Relaxed crystal structures

MnVSe3 (P21/m), relaxed in r2SCAN:
{"group": "P2_1/m", "cell": {"a": 6.436, "b": 3.681, "c": 8.861, "beta": 103.31}, "sites": [["Mn", "2e", 0.2215, 0.25, 0.4845], ["V", "2e", 0.3888, 0.25, 0.8536], ["Se", "2e", 0.528, 0.25, 0.3367], ["Se", "2e", 0.7522, 0.25, 1.0033], ["Se", "2e", 0.994, 0.25, 0.6781]]}

V6MnGa (R-3m), relaxed in r2SCAN:
{"group": "R-3m", "cell": {"a": 4.186, "c": 20.579}, "sites": [["Mn", "3a", 0, 0, 0], ["Ga", "3b", 0, 0, 0.5], ["V", "6c", 0, 0, 0.1178], ["V", "6c", 0, 0, 0.2469], ["V", "6c", 0, 0, 0.3712]]}

V3MnIr4 (Cmmm), relaxed in r2SCAN:
{"group": "Cmmm", "cell": {"a": 7.156, "b": 7.81, "c": 3.932}, "sites": [["V", "2a", 0, 0, 0], ["V", "4j", 0, 0.2725, 0.5], ["Mn", "2b", 0.5, 0, 0], ["Ir", "4e", 0.25, 0.25, 0], ["Ir", "4h", 0.2305, 0, 0.5]]}

VMnB3 (Cmcm), relaxed in r2SCAN:
{"group": "Cmcm", "cell": {"a": 3.019, "b": 17.916, "c": 2.963}, "sites": [["V", "4c", 0, 0.0718, 0.25], ["Mn", "4c", 0, 0.7954, 0.25], ["B", "4c", 0, 0.3793, 0.25], ["B", "4c", 0, 0.4757, 0.25], ["B", "4c", 0, 0.6736, 0.25]]}

VMnB3 (Cmcm), relaxed in r2SCAN:
{"group": "Cmcm", "cell": {"a": 3.016, "b": 18.433, "c": 2.975}, "sites": [["Mn", "4c", 0, 0.0717, 0.25], ["V", "4c", 0, 0.7935, 0.25], ["B", "4c", 0, 0.3825, 0.25], ["B", "4c", 0, 0.4763, 0.25], ["B", "4c", 0, 0.6692, 0.25]]}
